Relaxed structures from a DFT study of these cases:
- an O vacancy with added N near the interface of amorphous HfO2 on amorphous InGa3Zn2O8
- an O vacancy near the interface of amorphous HfO2 on amorphous InGa3Zn2O8

They can include metastable forms and reference structures, such as a clean host or a free molecule. Learned potentials proposed many of the starting structures, and made any amorphous part.

A periodic cell (Ga30Hf40In10NO159Zn20, charge +4, net moment 1 μB), relaxed in r2SCAN:
260
Lattice="11 0 0 0 11 0 0 0 25.96" pbc="T T T"
O 6.369 8.243 0.024
Ga 0.872 4.801 0.238
O 0.594 1.235 0.356
Ga 1.85 9.241 0.582
O 4.54 5.653 0.684
O 0.682 7.838 0.748
O 4.339 10.915 0.669
O 3.511 8.383 0.936
Zn 4.792 1.837 0.989
O 10.258 5.743 0.956
In 9.738 2.367 1.115
O 7.652 9.899 1.379
O 1.849 5.428 1.73
O 7.222 5.795 1.667
Zn 7.273 0.805 1.751
Zn 7.109 7.885 1.847
In 9.762 9.779 1.893
O 1.015 10.258 1.918
Ga 1.402 1.209 2.11
O 3.158 1.945 2.141
O 6.231 2.552 2.144
Zn 5.772 4.505 2.107
Ga 4.54 9.7 2.121
Ga 0.523 6.708 2.303
O 9.105 7.729 2.313
O 0.601 2.956 2.372
O 9.333 0.8 2.501
Ga 8.911 5.506 2.535
In 3.478 6.694 2.504
O 8.895 3.635 2.571
Zn 2.667 3.751 2.71
O 5.262 7.99 2.88
O 5.776 10.992 3.009
O 1.709 7.801 3.186
O 4.283 4.819 3.363
O 3.346 10.099 3.462
O 10.593 5.714 3.574
Zn 4.066 0.944 3.679
Zn 7.577 2.759 3.651
Ga 1.507 9.613 3.731
Ga 0.21 3.991 3.891
O 1.191 0.676 4.033
O 10.328 9.577 4.027
O 8.142 6.007 4.249
In 10.112 0.742 4.52
In 9.108 7.862 4.492
Ga 6.776 10.568 4.471
O 1.94 4.197 4.575
Ga 5.517 7.79 4.727
O 7.151 8.806 4.685
O 8.045 0.9 4.941
O 3.498 6.793 4.855
O 10.292 2.885 5.038
O 6.624 3.488 5.096
O 3.708 1.908 5.239
Ga 3.526 4.944 5.172
Ga 7.231 5.12 5.535
O 1.675 9.305 5.605
O 5.91 6.355 5.763
O 5.905 0.152 5.984
In 1.952 1.127 5.988
Zn 5.115 2.771 6.148
Ga 2.795 7.968 6.054
O 4.607 8.586 6.338
O 10.868 0.255 6.546
O 9.765 7.822 6.468
Zn 0.042 9.251 6.658
Ga 7.506 0.989 6.768
Ga 10.534 3.28 6.809
O 4.141 4.414 6.865
Ga 4.783 10.265 7.101
O 1.161 2.564 7.307
O 10.506 5.039 7.287
O 7.93 5.139 7.267
O 3.111 10.982 7.427
Zn 5.677 7.14 7.467
O 6.36 2.219 7.563
O 9.159 2.216 7.563
Ga 9.131 6.543 7.628
O 2.081 7.356 7.643
O 8.382 10.659 7.806
Zn 0.993 5.807 8.014
Ga 10.004 0.539 8.206
O 7.42 7.526 8.334
In 7.773 3.517 8.591
O 5.855 10.222 8.582
O 0.452 9.801 8.671
Ga 4.296 4.56 8.769
Ga 7.505 9.318 8.871
Ga 2.265 10.288 8.918
Zn 1.956 2.4 8.982
O 4.598 6.516 8.981
Zn 5.597 1.288 9.123
O 10.216 6.896 9.195
O 3.889 2.796 9.273
O 2.352 5.359 9.416
Ga 2.84 7.294 9.382
O 3.504 9.048 9.502
O 6.131 4.496 9.703
O 10.003 0.931 10.039
O 7.26 1.933 10.003
Ga 10.77 8.672 10.011
O 2.169 0.705 10.058
O 8.974 9.273 10.178
In 6.389 6.537 10.285
O 8.866 4.196 10.413
O 0.882 3 10.537
Ga 9.59 5.899 10.649
O 1.381 7.785 10.607
O 6.428 8.723 10.613
O 4.974 0.479 10.734
Ga 4.817 9.69 10.709
Ga 8.386 0.85 10.939
Ga 1.692 4.563 10.98
Zn 0.627 0.559 11.148
In 3.688 1.938 11.306
Zn 7.114 3.494 11.311
O 8.211 6.833 11.357
O 0.096 5.345 11.594
O 3.344 4.041 11.681
Ga 7.979 8.771 11.751
In 10.212 3.125 11.891
O 0.253 9.699 11.865
O 5.292 6.392 12.068
O 7.939 10.659 12.268
O 8.368 2.138 12.378
O 4.264 9.152 12.388
Ga 1.229 8.136 12.485
Ga 3.92 5.421 12.672
O 5.473 2.152 12.809
O 2.85 0.968 12.942
O 0.042 1.399 12.86
N 5.979 3.334 13.023
O 2.291 6.472 12.964
O 10.627 7.446 13.249
Zn 5.605 7.958 13.172
O 1.222 3.77 13.386
O 7.478 8.367 13.505
Zn 10.535 10.505 13.464
O 9.52 4.327 13.573
Hf 0.187 5.539 13.721
Zn 3.39 10.224 13.655
Hf 7.69 0.919 13.979
Hf 1.623 1.99 14.103
O 1.95 8.709 14.232
O 6.663 3.235 14.261
Zn 8.923 7.629 14.42
O 4.149 5.368 14.522
O 9.136 10.791 14.78
Hf 3.001 7.084 14.945
O 0.768 0.111 15.039
O 4.86 8.048 15.012
O 6.19 10.973 15.091
O 8.724 2.209 15.303
Hf 8.557 4.231 15.348
O 9.652 6.063 15.299
O 3.489 2.511 15.365
O 1.365 5.82 15.416
O 3.354 10.548 15.58
Hf 5.065 3.964 15.667
O 0.755 2.485 15.958
Hf 10.21 1.082 16.151
O 6.834 5.146 16.155
Hf 6.054 9.125 16.185
Hf 4.674 0.845 16.297
Hf 1.423 9.606 16.323
O 7.753 8.155 16.357
O 2.626 7.871 16.738
O 10.845 8.042 16.694
O 5.919 2.448 16.796
Hf 0.01 6.006 16.906
O 9.767 4.304 16.995
Hf 2.278 3.07 17.208
O 4.067 4.261 17.328
O 10.634 10.454 17.353
O 5.366 7.804 17.739
O 5.476 10.526 17.673
Hf 6.717 6.317 17.828
Hf 9.223 8.764 17.768
O 3.682 1.702 17.925
O 9.683 1.786 17.967
O 1.403 4.705 17.961
O 2.37 10.13 17.983
O 8.123 10.397 18.229
Hf 3.42 8.214 18.611
O 1.321 2.062 18.656
O 8.35 7.038 18.671
Hf 5.31 3.046 18.792
Hf 10.42 3.517 18.884
O 10.684 5.962 18.932
O 6.074 4.942 19.015
Hf 9.892 0.271 19.346
O 1.548 7.779 19.271
Hf 2.734 0.579 19.441
Hf 6.553 0.092 19.56
O 3.629 6.379 19.558
O 10.023 9.012 19.592
O 6.972 2.214 19.654
O 8.824 4.369 19.81
Hf 1.599 5.785 19.93
O 4.752 1.046 20.05
O 3.521 9.577 20.128
O 0.79 10.918 20.22
O 9.967 2.061 20.443
O 4.222 3.529 20.396
O 0.668 4.008 20.477
Hf 9.381 6.266 20.466
O 8.325 0.104 20.653
Hf 0.78 8.931 20.768
O 6.235 9.71 20.996
O 2.45 1.675 21.205
Hf 4.546 5.361 21.241
Hf 7.778 3.295 21.317
O 0.224 6.837 21.333
O 8.185 7.596 21.391
Hf 0.594 2.238 21.601
O 6.542 4.884 21.734
O 2.533 5.65 21.743
Hf 4.416 9.08 21.95
O 5.278 7.177 21.966
Hf 8.188 9.564 21.99
Hf 4.282 2.058 22.072
O 10.307 9.499 22.119
O 8.951 5.218 22.22
O 2.291 8.478 22.154
O 6.306 2.18 22.433
O 4.295 10.998 22.559
O 4.202 4.017 22.897
Hf 7.183 6.559 22.89
O 8.751 2.691 22.995
O 0.49 3.426 23.18
Hf 1.625 6.784 23.167
O 0.483 0.885 23.258
O 7.219 8.592 23.542
O 8.709 10.682 23.664
Hf 9.65 4.323 23.945
O 0.315 8.183 24.039
Hf 10.733 10.154 23.972
O 3.202 1.71 24.064
O 4.309 8.907 24.058
Hf 7.159 2.094 24.406
O 5.832 5.901 24.414
O 3.133 6.347 24.392
O 0.315 5.741 24.512
O 8.611 6.329 24.514
Hf 3.935 10.848 24.607
O 6.091 0.239 24.67
Hf 1.286 2.167 24.7
Hf 4.157 4.422 24.857
O 1.923 10.221 24.986
O 8.034 3.821 25.104
Hf 7.488 9.893 25.241
O 5.439 2.924 25.361
Hf 4.671 7.405 25.386
O 2.34 3.8 25.512
Hf 10.179 7.283 25.458
O 10.685 3.441 25.558
O 9.618 9.317 25.644
Zn 7.232 5.431 25.772
O 8.208 1.188 25.924

A periodic cell (Ga30Hf40In10NO159Zn20, charge +3), relaxed in r2SCAN:
260
Lattice="11 0 0 0 11 0 0 0 25.96" pbc="T T T"
O 6.365 8.247 0.016
Ga 0.888 4.796 0.213
O 0.608 1.235 0.364
Ga 1.85 9.247 0.582
O 4.541 5.653 0.685
O 0.679 7.845 0.74
O 4.344 10.917 0.659
O 10.266 5.745 0.941
O 3.512 8.39 0.925
Zn 4.788 1.838 0.98
In 9.741 2.371 1.111
O 7.655 9.9 1.368
Zn 7.273 0.808 1.748
O 1.852 5.422 1.712
O 7.223 5.802 1.66
Zn 7.103 7.89 1.841
In 9.763 9.777 1.888
O 1.016 10.257 1.928
Ga 1.404 1.209 2.122
O 3.161 1.949 2.148
O 6.221 2.565 2.136
Zn 5.756 4.52 2.09
Ga 4.54 9.713 2.119
Ga 0.526 6.703 2.285
O 9.096 7.73 2.316
O 0.594 2.95 2.38
O 9.329 0.803 2.494
Ga 8.911 5.512 2.533
In 3.479 6.703 2.492
O 8.881 3.638 2.561
Zn 2.676 3.759 2.71
O 5.254 8.004 2.878
O 5.777 0.006 3.017
O 1.715 7.798 3.163
O 4.279 4.848 3.368
O 3.345 10.112 3.462
Zn 7.552 2.783 3.65
O 10.597 5.715 3.558
Zn 4.065 0.957 3.697
Ga 1.514 9.604 3.744
Ga 0.214 3.999 3.889
O 1.19 0.683 4.045
O 10.315 9.587 4.025
O 8.15 6.005 4.249
In 10.102 0.76 4.515
In 9.079 7.88 4.489
Ga 6.765 10.589 4.494
O 1.945 4.202 4.567
Ga 5.475 7.813 4.737
O 7.125 8.821 4.688
O 8.034 0.926 4.947
O 3.495 6.828 4.878
O 10.282 2.917 5.044
O 6.608 3.504 5.108
Ga 3.513 4.977 5.181
O 3.71 1.933 5.252
Ga 7.228 5.135 5.541
O 1.655 9.262 5.606
O 5.915 6.379 5.758
O 5.905 0.166 6.014
In 1.938 1.187 5.999
Ga 2.78 7.954 6.129
Zn 5.09 2.822 6.191
O 4.596 8.615 6.367
O 10.853 0.277 6.528
O 9.746 7.84 6.456
Zn 0.018 9.269 6.64
Ga 7.494 1.04 6.784
Ga 10.494 3.341 6.815
O 4.112 4.463 6.877
Ga 4.769 10.3 7.136
O 1.099 2.58 7.327
O 7.962 5.149 7.258
O 10.552 5.076 7.36
O 3.074 10.985 7.392
Zn 5.686 7.169 7.458
O 6.346 2.256 7.589
O 9.131 2.252 7.564
Ga 9.149 6.558 7.625
O 2.068 7.346 7.713
O 8.36 10.704 7.823
Ga 10.002 0.572 8.191
Zn 0.969 5.811 8.296
O 7.426 7.575 8.313
In 7.743 3.553 8.634
O 0.401 9.827 8.646
O 5.812 10.314 8.648
Ga 4.287 4.614 8.807
Ga 7.476 9.361 8.884
Ga 2.219 10.303 8.878
Zn 1.87 2.606 9.008
O 4.603 6.584 8.962
Zn 5.55 1.42 9.193
O 3.855 2.825 9.204
O 10.206 6.913 9.211
Ga 2.867 7.343 9.445
O 3.488 9.121 9.512
O 2.406 5.435 9.642
O 6.101 4.539 9.655
O 2.069 0.739 9.98
O 10.03 1.016 10.021
Ga 10.737 8.699 10
O 7.263 1.972 10.063
O 8.959 9.332 10.175
In 6.388 6.564 10.252
O 8.88 4.185 10.428
O 1.345 7.854 10.593
O 6.419 8.761 10.583
O 1.191 3.112 10.74
Ga 9.577 5.903 10.67
Ga 4.84 9.804 10.678
O 4.944 0.618 10.835
Ga 8.421 0.852 10.935
Zn 0.601 0.502 11.147
In 3.436 1.942 11.212
O 8.199 6.864 11.32
Ga 1.899 4.761 11.415
Zn 7.264 3.427 11.468
O 0.038 5.329 11.616
Ga 7.961 8.784 11.745
O 3.574 3.969 11.765
In 10.338 3.141 11.881
O 0.187 9.704 11.87
O 5.302 6.399 12.032
O 7.855 10.667 12.226
O 4.285 9.188 12.332
O 8.499 2.077 12.411
Ga 1.156 8.111 12.476
O 0.128 1.403 12.849
Ga 4.7 4.903 12.788
O 2.093 6.399 12.886
O 2.91 0.986 12.983
Zn 5.578 7.968 13.118
N 6.227 3.671 13.159
O 1.311 3.824 13.347
O 10.529 7.483 13.266
O 7.446 8.38 13.485
Zn 10.575 10.528 13.495
O 9.633 4.239 13.635
Zn 3.379 10.199 13.621
Hf 0.153 5.59 13.735
O 5.979 2.419 13.834
Hf 7.657 0.874 13.953
Hf 1.675 2.04 14.112
O 6.819 4.465 14.202
O 1.954 8.678 14.161
O 4.144 5.247 14.539
Zn 8.876 7.673 14.469
Hf 3.002 6.966 14.801
O 9.157 10.801 14.777
O 0.794 0.121 15.045
O 4.85 7.958 14.952
O 6.172 10.886 15.075
O 8.627 2.225 15.292
O 9.666 6.085 15.325
O 3.47 2.465 15.407
Hf 8.613 4.257 15.372
O 1.377 5.79 15.407
Hf 5.234 3.858 15.64
O 3.366 10.465 15.557
O 0.757 2.502 15.942
Hf 10.194 1.101 16.123
Hf 6.027 9.046 16.135
Hf 4.668 0.783 16.265
O 7.8 8.213 16.287
Hf 1.442 9.566 16.264
O 6.906 4.999 16.515
O 2.654 7.826 16.64
O 10.865 8.041 16.7
O 5.947 2.335 16.8
Hf 0.061 6.006 16.918
O 9.872 4.298 17.015
Hf 2.321 3.076 17.185
O 4.175 4.196 17.324
O 10.605 10.463 17.324
O 5.369 7.757 17.715
Hf 9.221 8.757 17.737
O 5.458 10.456 17.652
O 3.676 1.66 17.908
O 2.351 10.094 17.947
O 9.677 1.791 17.953
O 1.493 4.735 17.962
Hf 6.648 6.236 18.025
O 8.124 10.389 18.231
Hf 3.413 8.2 18.528
O 1.329 2.07 18.638
O 8.336 7.032 18.675
Hf 5.263 2.989 18.799
Hf 10.441 3.511 18.88
O 10.706 5.927 18.94
O 1.549 7.755 19.228
Hf 9.881 0.262 19.314
O 5.951 4.943 19.294
Hf 2.72 0.55 19.41
Hf 6.554 0.062 19.526
O 3.644 6.392 19.52
O 6.967 2.199 19.637
O 10.025 8.989 19.574
O 8.816 4.367 19.8
Hf 1.638 5.77 19.913
O 4.754 1.03 20.016
O 3.511 9.554 20.091
O 0.778 10.902 20.183
O 9.965 2.052 20.436
O 4.147 3.465 20.395
O 0.693 3.991 20.477
Hf 9.406 6.259 20.461
O 8.32 0.096 20.642
Hf 0.789 8.914 20.724
O 6.238 9.679 20.96
O 2.442 1.603 21.204
Hf 4.618 5.322 21.162
Hf 7.785 3.256 21.294
O 0.253 6.828 21.323
O 8.192 7.579 21.387
Hf 0.602 2.22 21.584
O 2.591 5.652 21.714
O 6.578 4.837 21.812
O 5.3 7.146 21.935
Hf 4.415 9.049 21.909
Hf 8.193 9.551 21.969
Hf 4.277 2.032 22.056
O 2.298 8.469 22.13
O 10.315 9.481 22.095
O 9.001 5.223 22.216
O 6.308 2.14 22.415
O 4.304 10.964 22.538
O 4.227 3.991 22.876
Hf 7.196 6.545 22.889
O 8.753 2.676 22.984
Hf 1.647 6.769 23.128
O 0.499 3.403 23.172
O 0.483 0.87 23.253
O 7.223 8.588 23.53
O 8.717 10.668 23.646
Hf 9.663 4.305 23.927
Hf 10.737 10.135 23.945
O 3.209 1.683 24.046
O 0.337 8.17 24.02
O 4.312 8.881 24.032
Hf 7.156 2.089 24.392
O 5.837 5.899 24.419
O 3.139 6.332 24.384
O 0.33 5.729 24.491
O 8.617 6.323 24.512
Hf 3.947 10.822 24.584
O 6.095 0.227 24.658
Hf 1.296 2.145 24.694
Hf 4.168 4.418 24.819
O 1.929 10.218 24.981
O 8.041 3.814 25.088
Hf 7.496 9.885 25.226
O 5.443 2.919 25.348
Hf 10.196 7.273 25.433
Hf 4.671 7.397 25.38
O 2.353 3.785 25.489
O 10.697 3.433 25.552
O 9.624 9.305 25.628
Zn 7.246 5.42 25.769
O 8.207 1.188 25.915

A periodic cell (Ga30Hf40In10NO159Zn20, charge +2, net moment 1 μB), relaxed in r2SCAN:
260
Lattice="11 0 0 0 11 0 0 0 25.96" pbc="T T T"
O 6.323 8.376 0.017
Ga 0.873 4.843 0.221
O 0.631 1.321 0.345
Ga 1.836 9.338 0.541
O 4.524 5.737 0.736
O 4.283 10.979 0.671
O 0.602 8 0.795
O 3.474 8.449 0.924
Zn 4.778 1.881 0.991
O 10.281 5.82 0.956
In 9.733 2.433 1.072
O 7.701 9.951 1.351
Zn 7.286 0.846 1.725
O 1.846 5.504 1.706
O 7.203 5.864 1.712
Zn 7.11 7.964 1.796
In 9.796 9.824 1.827
O 1.043 10.355 1.908
Ga 1.41 1.293 2.092
O 6.237 2.605 2.141
Zn 5.743 4.561 2.08
Ga 4.521 9.757 2.097
O 3.167 2.015 2.171
Ga 0.517 6.774 2.281
O 9.084 7.778 2.32
O 0.61 3.038 2.353
O 9.358 0.861 2.46
Ga 8.914 5.587 2.528
In 3.477 6.761 2.469
O 8.916 3.708 2.552
Zn 2.649 3.83 2.687
O 5.26 8.059 2.856
O 5.778 0.042 2.986
O 1.705 7.856 3.186
O 4.269 4.873 3.364
O 3.355 10.142 3.475
Zn 7.582 2.837 3.613
O 10.6 5.788 3.57
Zn 4.051 0.99 3.687
Ga 1.504 9.676 3.704
Ga 0.193 4.059 3.871
O 1.193 0.753 4.033
O 10.34 9.639 3.983
O 8.178 6.044 4.288
Ga 6.779 10.628 4.449
In 10.11 0.794 4.479
In 9.114 7.926 4.47
O 1.923 4.255 4.57
Ga 5.527 7.843 4.689
O 7.153 8.866 4.684
O 3.498 6.874 4.841
O 8.049 0.957 4.912
O 10.278 2.936 5.007
O 6.643 3.521 5.095
Ga 3.505 5.025 5.134
O 3.695 1.917 5.277
Ga 7.237 5.156 5.55
O 1.671 9.391 5.585
O 5.898 6.391 5.716
O 5.907 0.235 5.957
In 1.918 1.172 6.006
Ga 2.811 8.071 6.02
Zn 5.109 2.833 6.119
O 4.623 8.67 6.309
O 9.79 7.88 6.435
O 10.852 0.305 6.543
Ga 7.496 1.106 6.738
Zn 0.049 9.31 6.655
Ga 10.484 3.367 6.771
O 4.125 4.478 6.806
Ga 4.781 10.357 7.07
O 10.526 5.14 7.162
O 1.084 2.614 7.317
O 7.918 5.16 7.297
O 3.093 0.008 7.437
Zn 5.691 7.22 7.402
O 9.119 2.276 7.514
O 6.332 2.301 7.57
Ga 9.095 6.604 7.571
O 2.114 7.486 7.636
O 8.34 10.75 7.775
Zn 0.956 5.977 7.94
Ga 9.965 0.622 8.178
O 7.43 7.628 8.189
O 5.796 10.332 8.589
In 7.775 3.531 8.686
Ga 4.27 4.63 8.678
O 0.456 9.78 8.652
Ga 7.46 9.388 8.81
O 4.604 6.596 8.904
Ga 2.252 10.324 8.929
Zn 1.892 2.592 8.973
Zn 5.469 1.401 9.1
O 10.223 6.888 9.128
O 3.836 2.904 9.238
O 2.377 5.457 9.348
Ga 2.881 7.389 9.372
O 6.066 4.532 9.663
O 3.463 9.141 9.698
Ga 10.707 8.637 9.934
O 1.952 0.778 9.972
O 9.969 1.011 10.021
O 7.184 1.93 10.029
O 8.945 9.326 10.078
O 9.167 4.04 10.188
In 6.329 6.586 10.246
Ga 9.54 5.793 10.533
O 6.442 8.766 10.485
O 1.327 7.713 10.576
O 4.8 0.666 10.728
O 1.407 3.185 10.794
Ga 4.918 9.85 10.765
Ga 8.33 0.819 10.894
Ga 1.646 5.003 10.986
O 8.192 6.803 11.124
Zn 0.532 0.374 11.162
In 3.31 1.985 11.287
Zn 6.225 3.31 11.272
O 10.942 5.303 11.62
Ga 7.995 8.761 11.657
O 0.013 9.565 11.795
In 10.342 3.099 11.868
O 5.25 6.507 12.017
O 4.461 3.536 12.134
O 7.803 10.644 12.191
O 2.362 5.886 12.434
Ga 1.086 8.104 12.41
O 8.448 2.02 12.494
O 4.803 9.453 12.541
Ga 4.106 5.248 12.603
N 7.178 2.46 12.743
O 10.95 1.271 12.789
O 2.75 0.82 12.903
Zn 5.819 7.95 13.265
O 10.743 7.301 13.376
O 7.739 8.187 13.369
Zn 10.157 10.427 13.386
O 1.199 3.527 13.501
O 9.604 4.149 13.605
O 2.309 8.461 13.741
Zn 3.489 10.167 13.655
Hf 0.24 5.341 13.789
Hf 7.236 0.762 14.158
Hf 1.575 1.739 14.215
O 4.149 5.33 14.452
Zn 9.045 7.457 14.566
O 8.815 10.63 14.781
O 5.534 1.832 14.942
O 6.824 4.57 14.949
Hf 3.201 7.096 14.9
O 0.4 10.663 14.933
O 5.022 7.915 15.035
O 8.41 2.066 15.321
Hf 5.026 3.74 15.313
O 1.593 5.841 15.251
O 6.07 10.478 15.319
Hf 8.623 4.096 15.426
O 3.052 2.696 15.539
O 9.938 5.8 15.454
O 3 10.675 15.491
O 0.574 1.875 15.979
Hf 9.874 0.812 16.097
O 7.983 7.763 16.227
Hf 4.604 0.596 16.37
Hf 1.306 9.562 16.391
Hf 6.235 8.781 16.484
O 2.664 7.915 16.637
O 10.878 7.998 16.693
Hf 0.465 6.015 16.943
O 10.919 3.999 16.987
Hf 1.807 2.965 17.243
O 5.282 4.081 17.21
O 8.281 4.418 17.424
O 10.329 10.358 17.488
O 6.001 1.245 17.72
O 5.444 7.262 17.677
O 4.839 9.847 17.677
Hf 9.137 8.486 17.822
O 9.429 1.78 17.884
O 2.084 4.906 17.93
O 7.522 9.744 17.937
O 3.479 1.825 17.951
Hf 6.762 5.69 18.027
O 2.131 10.187 18.013
Hf 3.616 8.189 18.508
O 1.001 1.796 18.717
Hf 9.93 3.658 18.775
O 10.654 5.834 18.82
O 8.151 6.927 18.791
Hf 5.258 2.832 18.904
O 1.651 7.657 19.094
Hf 6.542 0.058 19.341
Hf 10.154 0.476 19.28
Hf 2.692 0.542 19.465
O 6.028 4.792 19.563
O 10.098 8.474 19.602
O 3.781 6.47 19.667
O 6.956 2.149 19.873
Hf 1.735 5.716 19.872
O 4.682 0.982 20.061
O 8.699 4.559 20.065
O 3.412 9.509 20.112
O 0.617 3.997 20.227
O 8.447 10.852 20.183
O 0.797 10.807 20.283
O 9.821 2.153 20.45
O 4.143 3.454 20.477
Hf 9.442 6.468 20.46
Hf 0.888 8.801 20.635
O 6.207 9.79 20.971
O 2.358 1.683 21.201
Hf 4.672 5.341 21.235
O 0.364 6.792 21.288
Hf 7.658 3.321 21.37
O 8.113 7.685 21.389
Hf 0.542 2.416 21.496
O 2.592 5.572 21.717
Hf 4.416 9.074 21.904
Hf 8.154 9.636 21.873
O 6.588 4.903 22.042
O 5.305 7.196 22.018
O 10.294 9.478 22
Hf 4.216 2.052 22.081
O 2.319 8.423 22.137
O 9.084 5.546 22.362
O 6.234 2.18 22.533
O 4.232 10.99 22.546
O 4.213 4.012 22.941
Hf 7.232 6.659 22.949
O 8.705 2.809 23.014
O 0.467 3.538 23.115
Hf 1.642 6.749 23.096
O 0.419 0.975 23.215
O 7.228 8.703 23.528
O 8.701 10.767 23.539
Hf 10.709 10.188 23.805
Hf 9.633 4.418 23.937
O 0.342 8.206 23.974
O 4.298 8.937 24.037
O 3.178 1.732 24.053
Hf 7.112 2.192 24.439
O 3.131 6.372 24.395
O 0.327 5.794 24.526
O 5.822 5.975 24.488
Hf 1.26 2.206 24.642
Hf 3.922 10.872 24.579
O 6.071 0.308 24.699
O 8.562 6.456 24.655
Hf 4.144 4.49 24.845
O 1.911 10.279 24.936
O 8.046 3.89 25.158
Hf 7.509 9.973 25.181
O 5.425 3.002 25.419
Hf 10.215 7.362 25.409
Hf 4.661 7.465 25.37
O 10.689 3.494 25.526
O 2.332 3.835 25.495
O 9.628 9.406 25.546
Zn 7.219 5.484 25.816
O 8.214 1.232 25.897
